Relaxed structures from a DFT study of TiF2 adsorbed on Al-terminated Al3Ti(110)

They can include metastable forms and reference structures, such as a clean host or a free molecule. Learned potentials proposed many of the starting structures, and made any amorphous part.

A slab (Al66F2Ti19), relaxed in rev-vdW-DF2 with the first 48 atoms held:
87
Lattice="10.842 0 0 -2.7105 12.9145 0 0 0 25" pbc="T T F"
Al 1.355 2.152 6
Al 4.066 2.152 6
Al 6.776 2.152 6
Al 9.487 2.152 6
Al -1.355 6.457 6
Al 1.355 6.457 6
Al 4.066 6.457 6
Al 6.776 6.457 6
Al -1.355 10.762 6
Al 1.355 10.762 6
Al 4.066 10.762 6
Al 6.776 10.762 6
Al 0 0 7.355
Ti 2.711 0 7.355
Al 5.421 0 7.355
Ti 8.132 0 7.355
Ti 0 4.305 7.355
Al 2.71 4.305 7.355
Ti 5.421 4.305 7.355
Al 8.132 4.305 7.355
Al 0 8.61 7.355
Ti 2.711 8.61 7.355
Al 5.421 8.61 7.355
Ti 8.131 8.61 7.355
Al 1.355 2.152 8.71
Al 4.066 2.152 8.71
Al 6.776 2.152 8.71
Al 9.487 2.152 8.71
Al -1.355 6.457 8.71
Al 1.355 6.457 8.71
Al 4.066 6.457 8.71
Al 6.776 6.457 8.71
Al -1.355 10.762 8.71
Al 1.355 10.762 8.71
Al 4.066 10.762 8.71
Al 6.776 10.762 8.71
Ti 0 0 10.066
Al 2.711 0 10.066
Ti 5.421 0 10.066
Al 8.132 0 10.066
Al 0 4.305 10.066
Ti 2.71 4.305 10.066
Al 5.421 4.305 10.066
Ti 8.132 4.305 10.066
Ti 0 8.61 10.066
Al 2.711 8.61 10.066
Ti 5.421 8.61 10.066
Al 8.131 8.61 10.066
Al 1.359 2.142 11.406
Al 4.07 2.147 11.388
Al 6.773 2.149 11.398
Al 9.484 2.147 11.412
Al 1.358 6.462 11.412
Al 4.069 6.461 11.398
Al 6.772 6.463 11.388
Al 9.483 6.467 11.405
Al -1.355 10.762 11.417
Al 1.355 10.76 11.409
Al 4.066 10.762 11.409
Al 6.777 10.764 11.409
Ti 0 4.305 12.731
Ti 2.716 0.018 12.798
Ti 8.134 0.01 12.786
Ti 5.421 4.305 12.773
Ti 2.709 8.6 12.786
Ti 8.127 8.592 12.798
Al 2.719 4.28 12.91
Al 8.123 4.33 12.911
Al 0.004 0.028 13.003
Al -0.003 8.581 13.004
Al 5.415 8.624 12.959
Al 2.718 12.9 12.959
Al 4.109 2.145 14.027
Al 6.734 6.464 14.027
Al 6.777 2.159 14.05
Al 9.458 2.161 14.083
Al 1.385 6.448 14.083
Al 4.066 6.45 14.051
Al -1.355 10.762 14.071
Al 1.35 10.763 14.062
Al 4.066 10.762 14.068
Al 6.782 10.762 14.062
Al 1.406 2.144 14.16
Al 9.437 6.466 14.16
Ti 0 4.304 15.315
F 1.276 2.945 15.914
F 9.567 5.664 15.915

A slab (Al66F2Ti19), relaxed in rev-vdW-DF2 with the first 48 atoms held:
87
Lattice="10.842 0 0 -2.7105 12.9145 0 0 0 25" pbc="T T F"
Al 1.355 2.152 6
Al 4.066 2.152 6
Al 6.776 2.152 6
Al 9.487 2.152 6
Al -1.355 6.457 6
Al 1.355 6.457 6
Al 4.066 6.457 6
Al 6.776 6.457 6
Al -1.355 10.762 6
Al 1.355 10.762 6
Al 4.066 10.762 6
Al 6.776 10.762 6
Al 0 0 7.355
Ti 2.711 0 7.355
Al 5.421 0 7.355
Ti 8.132 0 7.355
Ti 0 4.305 7.355
Al 2.71 4.305 7.355
Ti 5.421 4.305 7.355
Al 8.132 4.305 7.355
Al 0 8.61 7.355
Ti 2.711 8.61 7.355
Al 5.421 8.61 7.355
Ti 8.131 8.61 7.355
Al 1.355 2.152 8.71
Al 4.066 2.152 8.71
Al 6.776 2.152 8.71
Al 9.487 2.152 8.71
Al -1.355 6.457 8.71
Al 1.355 6.457 8.71
Al 4.066 6.457 8.71
Al 6.776 6.457 8.71
Al -1.355 10.762 8.71
Al 1.355 10.762 8.71
Al 4.066 10.762 8.71
Al 6.776 10.762 8.71
Ti 0 0 10.066
Al 2.711 0 10.066
Ti 5.421 0 10.066
Al 8.132 0 10.066
Al 0 4.305 10.066
Ti 2.71 4.305 10.066
Al 5.421 4.305 10.066
Ti 8.132 4.305 10.066
Ti 0 8.61 10.066
Al 2.711 8.61 10.066
Ti 5.421 8.61 10.066
Al 8.131 8.61 10.066
Al 1.344 2.134 11.419
Al 4.069 2.135 11.418
Al 6.779 2.155 11.391
Al 9.482 2.152 11.393
Al 1.352 6.476 11.418
Al 4.078 6.475 11.418
Al 6.781 6.458 11.393
Al 9.484 6.455 11.39
Al -1.354 10.762 11.41
Al 1.355 10.762 11.411
Al 4.065 10.762 11.41
Al 6.776 10.762 11.414
Al 2.711 4.306 12.744
Ti 2.712 0.002 12.779
Ti 8.133 0.004 12.778
Ti 0.004 4.317 12.778
Ti 5.417 4.293 12.779
Ti 2.71 8.609 12.779
Ti 8.132 8.607 12.778
Al 8.132 4.305 12.94
Al 0.006 0.002 12.975
Al 0.001 8.621 12.99
Al 5.417 8.608 12.976
Al 2.712 12.904 12.988
Al 9.489 2.149 14.034
Al 6.79 2.154 14.026
Al 6.776 6.462 14.034
Al 9.475 6.456 14.025
Al 1.364 2.191 14.087
Al 4.059 6.421 14.088
Al 4.073 10.746 14.065
Al -1.361 10.779 14.065
Al 1.356 10.763 14.07
Al 6.777 10.763 14.069
Al 4.072 2.147 14.182
Al 1.35 6.466 14.182
Ti 2.713 4.308 15.33
F 3.936 2.948 15.988
F 1.49 5.67 15.985

A slab (Al66F2Ti19), relaxed in rev-vdW-DF2 with the first 48 atoms held:
87
Lattice="10.842 0 0 -2.7105 12.9145 0 0 0 25" pbc="T T F"
Al 1.355 2.152 6
Al 4.066 2.152 6
Al 6.776 2.152 6
Al 9.487 2.152 6
Al -1.355 6.457 6
Al 1.355 6.457 6
Al 4.066 6.457 6
Al 6.776 6.457 6
Al -1.355 10.762 6
Al 1.355 10.762 6
Al 4.066 10.762 6
Al 6.776 10.762 6
Al 0 0 7.355
Ti 2.711 0 7.355
Al 5.421 0 7.355
Ti 8.132 0 7.355
Ti 0 4.305 7.355
Al 2.71 4.305 7.355
Ti 5.421 4.305 7.355
Al 8.132 4.305 7.355
Al 0 8.61 7.355
Ti 2.711 8.61 7.355
Al 5.421 8.61 7.355
Ti 8.131 8.61 7.355
Al 1.355 2.152 8.71
Al 4.066 2.152 8.71
Al 6.776 2.152 8.71
Al 9.487 2.152 8.71
Al -1.355 6.457 8.71
Al 1.355 6.457 8.71
Al 4.066 6.457 8.71
Al 6.776 6.457 8.71
Al -1.355 10.762 8.71
Al 1.355 10.762 8.71
Al 4.066 10.762 8.71
Al 6.776 10.762 8.71
Ti 0 0 10.066
Al 2.711 0 10.066
Ti 5.421 0 10.066
Al 8.132 0 10.066
Al 0 4.305 10.066
Ti 2.71 4.305 10.066
Al 5.421 4.305 10.066
Ti 8.132 4.305 10.066
Ti 0 8.61 10.066
Al 2.711 8.61 10.066
Ti 5.421 8.61 10.066
Al 8.131 8.61 10.066
Al 6.768 2.137 11.419
Al 9.492 2.139 11.414
Al 1.362 2.155 11.387
Al 4.063 2.153 11.394
Al 1.36 6.456 11.399
Al 4.066 6.459 11.401
Al 6.775 6.469 11.398
Al -1.356 10.762 11.408
Al 1.354 10.76 11.414
Al 4.065 10.763 11.409
Al 6.776 10.764 11.407
Al -1.348 6.467 11.452
Ti 2.714 0.001 12.774
Ti 0.007 4.295 12.777
Ti 5.442 4.315 12.795
Al 8.151 4.27 12.754
Ti 2.708 8.605 12.784
Ti 8.129 8.621 12.765
Ti 5.424 12.91 12.777
Al 2.725 4.311 12.951
Al -0.012 8.591 12.995
Al 5.421 8.624 12.961
Al -2.708 12.903 12.993
Al 2.717 12.908 12.972
Al 1.382 2.15 14.018
Al 4.075 2.144 14.038
Al 1.354 6.457 14.046
Al 6.798 6.469 14.04
Al 6.79 2.165 14.089
Al 4.073 6.463 14.051
Al -1.345 10.749 14.064
Al 1.356 10.759 14.068
Al 4.061 10.769 14.066
Al 6.777 10.759 14.066
Al 9.505 2.14 14.168
Al 9.454 6.384 14.169
Ti 8.058 4.258 15.443
F 9.405 2.925 15.919
F 7.005 4.787 16.793

A slab (Al66F2Ti19), relaxed in rev-vdW-DF2 with the first 48 atoms held:
87
Lattice="10.842 0 0 -2.7105 12.9145 0 0 0 25" pbc="T T F"
Al 1.355 2.152 6
Al 4.066 2.152 6
Al 6.776 2.152 6
Al 9.487 2.152 6
Al -1.355 6.457 6
Al 1.355 6.457 6
Al 4.066 6.457 6
Al 6.776 6.457 6
Al -1.355 10.762 6
Al 1.355 10.762 6
Al 4.066 10.762 6
Al 6.776 10.762 6
Al 0 0 7.355
Ti 2.711 0 7.355
Al 5.421 0 7.355
Ti 8.132 0 7.355
Ti 0 4.305 7.355
Al 2.71 4.305 7.355
Ti 5.421 4.305 7.355
Al 8.132 4.305 7.355
Al 0 8.61 7.355
Ti 2.711 8.61 7.355
Al 5.421 8.61 7.355
Ti 8.131 8.61 7.355
Al 1.355 2.152 8.71
Al 4.066 2.152 8.71
Al 6.776 2.152 8.71
Al 9.487 2.152 8.71
Al -1.355 6.457 8.71
Al 1.355 6.457 8.71
Al 4.066 6.457 8.71
Al 6.776 6.457 8.71
Al -1.355 10.762 8.71
Al 1.355 10.762 8.71
Al 4.066 10.762 8.71
Al 6.776 10.762 8.71
Ti 0 0 10.066
Al 2.711 0 10.066
Ti 5.421 0 10.066
Al 8.132 0 10.066
Al 0 4.305 10.066
Ti 2.71 4.305 10.066
Al 5.421 4.305 10.066
Ti 8.132 4.305 10.066
Ti 0 8.61 10.066
Al 2.711 8.61 10.066
Ti 5.421 8.61 10.066
Al 8.131 8.61 10.066
Al 1.353 2.148 11.412
Al 4.066 2.152 11.412
Al 6.778 2.157 11.412
Al 9.487 2.152 11.406
Al 6.772 6.448 11.407
Al -1.353 6.453 11.412
Al 1.358 6.454 11.396
Al 4.061 6.452 11.388
Al -1.351 10.772 11.407
Al 1.359 10.768 11.388
Al 4.063 10.766 11.396
Al 6.774 10.766 11.412
Ti 8.131 8.609 12.73
Ti -0.003 4.313 12.784
Ti 5.416 4.325 12.798
Ti 2.71 8.61 12.773
Ti 0.005 12.894 12.798
Ti 5.424 12.906 12.784
Al 0.006 8.637 12.91
Al 5.414 8.583 12.91
Al 5.431 0.018 12.959
Al 2.701 4.288 12.959
Al 8.128 4.337 13.003
Al 8.134 12.883 13.003
Al 1.354 6.464 14.049
Al 4.022 6.45 14.029
Al 1.399 10.77 14.028
Al 4.067 10.755 14.049
Al 1.351 2.143 14.066
Al 4.066 2.153 14.068
Al 6.78 2.162 14.066
Al 9.487 2.152 14.056
Al -1.328 6.469 14.083
Al 6.749 10.751 14.082
Al 6.725 6.447 14.163
Al -1.304 10.773 14.163
Ti 8.132 8.61 15.317
F 6.85 7.259 15.916
F -1.429 9.964 15.916
